Relaxed point defects in Zr4Zn2N (Fd-3m)

Each is one defect in a periodic cell, named by the atoms that it adds and removes. Nearby atoms may have rearranged, and its site needn't be the most stable one. Unless it was free, the lattice is the bulk crystal's, which may come from another functional.

One interstitial He atom (HeN8Zn16Zr32), relaxed in r2SCAN with the lattice free:
57
Lattice="-6.2239 0 6.2239 6.224 0 6.224 0 12.4481 0" pbc="T T T"
Zn 0.445 2.629 0.471
Zr 1.541 5.501 1.566
Zr -0.723 7.764 1.566
Zr 1.541 10.028 1.566
Zr -1.57 10.876 2.413
Zn 0.445 0.452 2.661
Zn 2.636 2.629 2.662
Zr -0.018 3.107 3.125
Zr -3.12 6.208 3.129
N 3.099 6.206 3.124
N -0.017 9.322 3.124
Zr 3.099 12.422 3.124
Zn -2.697 3.528 3.552
Zn -0.467 5.758 3.574
Zn 3.55 9.77 3.574
Zr 1.541 7.764 3.83
Zr -1.571 0.703 4.678
Zr 4.653 2.378 4.678
Zr 2.388 4.653 4.677
Zr 4.653 6.911 4.678
Zr -1.571 8.617 4.678
Zr -3.836 10.876 4.679
Zr 0.694 10.876 4.677
Zr 1.541 1.54 5.425
Zr -4.683 7.764 5.525
Zn -0.445 3.528 5.804
Zn -2.674 5.758 5.781
Zn 5.757 9.77 5.781
Zn 3.527 12.001 5.804
Zr -3.125 3.107 6.232
Zr -0.022 6.208 6.227
N 6.207 6.206 6.232
N -3.124 9.322 6.231
Zr 3.104 9.321 6.226
Zr 6.207 12.422 6.232
N 0.013 0.012 6.263
N 3.068 3.068 6.263
Zn -3.588 0.451 6.694
Zn 2.633 6.668 6.698
Zn 0.449 8.861 6.698
Zr 4.654 4.653 6.943
Zr -1.572 10.876 6.943
Zr -0.824 1.54 7.79
He 1.541 1.54 7.79
Zr 3.906 1.54 7.79
Zr 1.541 3.906 7.79
Zr -2.418 7.764 7.79
Zr 1.541 11.623 7.79
Zr -1.572 4.653 8.637
Zn 0.449 6.667 8.882
Zn 2.633 8.861 8.882
N 3.068 0.012 9.317
N 0.013 3.068 9.317
Zr -0.022 9.32 9.353
Zn -0.445 12.001 9.776
Zr 1.541 1.54 10.155
Zr 0.694 4.653 10.903
